Relaxed surfaces of Sc7As4Te3 (R-3m)

Miller indices refer to the conventional cell with roughly a = 3.9 Å, c = 68.5 Å. A slab's termination, or an adsorbate's site, needn't be the most stable one. Unless it was free, the lattice is the bulk crystal's, which may come from another functional.

A (01-12) slab (16 As, 28 Sc and 12 Te atoms), relaxed in PBEsol with the first 38 atoms held:
56
Lattice="3.9186 0 0 0 22.941 0 0 0 32.7343" pbc="T T F"
Sc 0 15.173 11.768
Sc 0 18.931 12.14
Sc 1.959 8.488 12.242
As 0 0.402 12.578
As 1.959 13.641 12.753
As 0 6.957 13.227
As 1.959 20.196 13.403
Sc 0 12.11 13.738
Sc 1.959 1.667 13.84
Sc 1.959 5.425 14.212
Te 0 16.815 14.204
Te 1.959 10.132 14.679
Sc 0 21.602 14.679
Sc 1.959 14.838 15.145
Te 0 3.449 15.153
Sc 1.959 18.596 15.517
Sc 0 8.153 15.619
As 1.959 0.067 15.955
As 0 13.307 16.13
As 1.959 6.622 16.604
As 0 19.862 16.78
Sc 1.959 11.776 17.115
Sc 0 1.333 17.217
Sc 0 5.091 17.589
Te 1.959 16.48 17.581
Te 0 9.797 18.056
Sc 1.959 21.268 18.056
Te 1.959 3.114 18.53
Sc 0 14.504 18.522
Sc 0 18.262 18.895
Sc 1.959 7.818 18.996
As 0 22.673 19.332
As 1.959 12.972 19.507
As 0 6.288 19.981
As 1.959 19.527 20.157
Sc 0 11.441 20.492
Sc 1.959 0.998 20.594
Sc 1.959 4.756 20.966
Te 0 17.507 7.421
Sc 1.959 15.632 8.582
Sc 1.959 19.134 8.934
As 0 13.96 9.281
As 0 20.599 9.969
Sc 1.959 12.511 10.431
Te 1.959 17.152 10.937
Te 0 10.369 11.064
Sc 1.959 21.863 11.437
Sc 0 21.007 21.297
Te 1.959 9.56 21.67
Te 0 2.777 21.798
Sc 0 7.418 22.304
As 1.959 22.271 22.766
As 1.959 5.969 23.453
Sc 0 0.795 23.8
Sc 0 4.297 24.153
Te 1.959 2.421 25.313

A (0001) slab (8 As, 14 Sc and 6 Te atoms), relaxed in PBEsol:
28
Lattice="3.9186 0 0 0 6.7872 0 0 0 37.7291" pbc="T T F"
Te 0 6.62 7.447
Sc 1.959 0.903 9.26
Sc 0 4.71 9.465
As 0 2.269 10.59
As 1.959 5.651 10.893
Sc 1.959 3.309 12.136
Sc 0 0.084 12.221
Te 0 4.512 14.029
Te 1.959 1.149 14.079
Sc 0 6.775 15.95
Sc 1.959 3.41 15.955
As 0 2.261 17.337
As 1.959 5.66 17.342
Sc 1.959 1.131 18.865
Sc 0 4.525 18.865
As 0 0.002 20.392
As 1.959 3.39 20.387
Sc 0 2.275 21.779
Sc 1.959 5.64 21.775
Te 1.959 1.113 23.65
Te 0 4.537 23.7
Sc 0 2.178 25.508
Sc 1.959 5.741 25.593
As 1.959 3.399 26.836
As 0 6.781 27.139
Sc 0 4.339 28.264
Sc 1.959 1.36 28.469
Te 0 2.429 30.283

A (01-18) slab (16 As, 28 Sc and 12 Te atoms), relaxed in PBEsol:
56
Lattice="3.9186 0 0 0 24.5574 0 0 0 30.7145" pbc="T T F"
Sc 0 14.995 8.049
Te 0 12.325 8.721
As 1.959 16.225 9.046
Sc 1.959 10.268 9.546
As 0 8.541 9.733
Te 0 4.698 10.393
Sc 1.959 6.882 10.479
Sc 1.959 13.823 10.567
Sc 0 16.86 10.841
Sc 1.959 2.657 11.237
As 0 0.88 11.417
Te 1.959 11.296 12.133
As 0 14.646 12.212
As 1.959 18.081 12.163
Te 0 21.611 12.24
Sc 1.959 23.698 12.174
Sc 0 9.121 12.462
As 1.959 7.409 13.021
Sc 0 5.65 13.324
Sc 1.959 15.759 13.748
Sc 0 18.965 13.671
Te 1.959 3.546 13.855
Sc 0 12.625 13.885
Sc 0 1.365 14.117
As 1.959 24.233 14.728
Sc 0 22.445 15.055
Te 0 10.038 15.266
As 0 16.82 15.318
As 1.959 13.536 15.396
Te 1.959 20.318 15.448
Sc 1.959 7.911 15.659
As 0 6.123 15.986
Sc 1.959 4.434 16.598
Sc 1.959 17.731 16.83
Te 0 2.253 16.86
Sc 1.959 11.391 17.044
Sc 0 14.597 16.967
Sc 1.959 0.148 17.39
As 0 22.947 17.693
Sc 1.959 21.235 18.252
Sc 0 6.658 18.54
Te 1.959 8.745 18.474
As 1.959 15.71 18.502
As 0 12.275 18.552
Te 0 19.06 18.581
As 1.959 4.919 19.297
Sc 0 3.141 19.477
Sc 1.959 13.496 19.874
Sc 0 16.533 20.148
Sc 0 23.474 20.235
Te 1.959 1.1 20.321
As 1.959 21.815 20.981
Sc 0 20.088 21.168
As 0 14.131 21.669
Te 1.959 18.031 21.994
Sc 1.959 15.361 22.665

A (10-14) slab (16 As, 28 Sc and 12 Te atoms), relaxed in PBEsol:
56
Lattice="3.9186 0 0 0 23.2732 0 0 0 29.6735" pbc="T T F"
Te 0 15.975 7.487
Sc 1.959 7.515 8.444
Sc 1.959 17.912 8.547
Sc 1.959 14.554 9.149
As 0 19.574 9.13
As 0 6.087 9.212
Te 1.959 9.884 9.677
Sc 1.959 21.188 10.124
As 0 13.218 10.313
As 0 22.981 10.561
Sc 1.959 5.169 10.763
Te 1.959 16.611 11.053
Sc 0 8.161 11.155
Sc 1.959 1.174 11.512
Sc 1.959 12.029 11.692
Sc 0 18.653 11.722
Te 0 3.36 11.954
Sc 0 14.948 12.444
As 1.959 20.203 12.544
As 1.959 6.984 12.602
Te 0 10.374 13.105
Sc 0 21.943 13.204
As 1.959 13.752 13.771
Sc 0 5.725 13.896
As 1.959 0.373 13.967
Te 0 17.213 14.323
Sc 1.959 8.758 14.555
Sc 0 2.006 14.651
Sc 1.959 19.288 15.022
Sc 0 12.536 15.119
Te 1.959 4.08 15.351
As 0 20.921 15.707
Sc 1.959 15.569 15.778
As 0 7.542 15.902
Sc 1.959 22.624 16.469
Te 1.959 10.92 16.569
As 0 1.09 17.129
As 0 14.31 17.071
Sc 1.959 6.346 17.229
Te 1.959 17.934 17.719
Sc 1.959 2.641 17.952
Sc 0 9.265 17.981
Sc 0 20.12 18.161
Sc 1.959 13.133 18.518
Te 0 4.683 18.62
Sc 0 16.125 18.911
As 1.959 21.586 19.113
As 1.959 8.075 19.361
Sc 0 0.105 19.55
Te 0 11.41 19.997
As 1.959 1.72 20.544
Sc 0 6.74 20.524
As 1.959 15.207 20.462
Sc 0 3.382 21.126
Sc 0 13.779 21.229
Te 1.959 5.319 22.187

A (01-15) slab (16 As, 28 Sc and 12 Te atoms), relaxed in PBEsol with the first 37 atoms held:
56
Lattice="3.9186 0 0 1.9593 23.5193 0 0 0 32.1286" pbc="T T F"
As 3.919 21.463 11.81
Te 1.959 8.087 11.993
As 1.959 18.231 12.175
Te 3.919 14.769 12.483
Sc 3.919 5.994 12.639
Sc 1.959 12.678 13.13
Sc 1.959 22.534 13.241
As 1.959 4.338 13.394
Sc 3.919 19.439 13.64
As 3.919 11.021 13.885
Sc 1.959 16.343 14.038
Sc 3.919 2.68 14.149
Sc 1.959 9.364 14.64
Te 1.959 0.589 14.797
As 1.959 20.647 15.104
Te 3.919 7.271 15.287
As 3.919 17.415 15.469
Te 1.959 13.953 15.777
Sc 1.959 5.178 15.933
Sc 3.919 11.862 16.424
Sc 3.919 21.718 16.535
As 3.919 3.521 16.688
Sc 1.959 18.623 16.934
As 1.959 10.205 17.179
Sc 3.919 15.527 17.332
Sc 1.959 1.864 17.443
Sc 3.919 8.548 17.934
Te 1.959 23.293 18.091
As 3.919 19.831 18.398
Te 1.959 6.455 18.581
As 1.959 16.598 18.763
Te 3.919 13.137 19.071
Sc 3.919 4.362 19.227
Sc 1.959 11.046 19.718
Sc 1.959 20.902 19.829
As 1.959 2.705 19.982
Sc 3.919 17.807 20.228
Sc 1.959 17.964 8.031
As 3.919 19.329 8.851
Te 1.959 15.398 9.029
Sc 3.919 13.42 10.059
As 1.959 11.727 10.486
Sc 1.959 20.206 10.535
Sc 3.919 17.132 10.683
Sc 3.919 10.192 11.453
As 3.919 9.396 20.599
Sc 3.919 1.085 20.707
Sc 1.959 7.651 21.061
Te 3.919 22.507 21.268
As 1.959 18.935 21.778
Te 3.919 5.681 22.088
Sc 1.959 3.499 22.436
Sc 3.919 20.268 22.986
As 3.919 1.901 23.362
Sc 1.959 0.151 23.818
Te 1.959 21.656 24.714

A (10-11) slab (16 As, 28 Sc and 12 Te atoms), relaxed in PBEsol with the first 33 atoms held:
56
Lattice="3.9186 0 0 -1.9593 22.8571 0 0 0 31.3711" pbc="T T F"
Sc 0 20.008 11.875
Sc 0 16.236 12.062
Te 0 11.513 12.296
Sc 0 6.789 12.53
Sc 0 3.017 12.717
As 1.959 21.446 12.936
As 1.959 14.867 13.262
Sc 1.959 9.695 13.519
Te 1.959 4.973 13.753
Sc 1.959 0.168 13.991
Te 0 18.22 14.229
Sc 0 13.498 14.463
As 0 8.326 14.719
As 0 1.747 15.045
Sc 1.959 20.176 15.265
Sc 1.959 16.404 15.451
Te 1.959 11.68 15.686
Sc 1.959 6.957 15.92
Sc 1.959 3.185 16.107
As 0 21.614 16.326
As 0 15.035 16.652
Sc 0 9.863 16.908
Te 0 5.141 17.142
Sc 0 0.336 17.38
Te 1.959 18.388 17.618
Sc 1.959 13.666 17.852
As 1.959 8.494 18.109
As 1.959 1.915 18.435
Sc 0 20.344 18.654
Sc 0 16.572 18.841
Te 0 11.848 19.075
Sc 0 7.125 19.309
Sc 0 3.353 19.496
Te 0 17.958 7.401
Sc 1.959 19.769 8.678
Te 1.959 11.207 8.848
Sc 1.959 16.26 8.794
As 0 21.362 9.495
As 0 14.738 9.755
Sc 0 9.674 10.213
Sc 1.959 22.84 10.747
Sc 1.959 13.299 10.916
Te 1.959 18.077 10.936
As 1.959 8.075 11.258
As 1.959 1.681 11.551
As 1.959 21.681 19.826
As 1.959 15.36 20.16
Sc 1.959 9.912 20.286
Te 1.959 5.287 20.425
Sc 1.959 0.526 20.626
Sc 0 13.89 20.902
As 0 8.682 21.622
As 0 2.009 21.881
Sc 1.959 7.117 22.544
Sc 1.959 3.607 22.69
Te 0 5.429 23.961
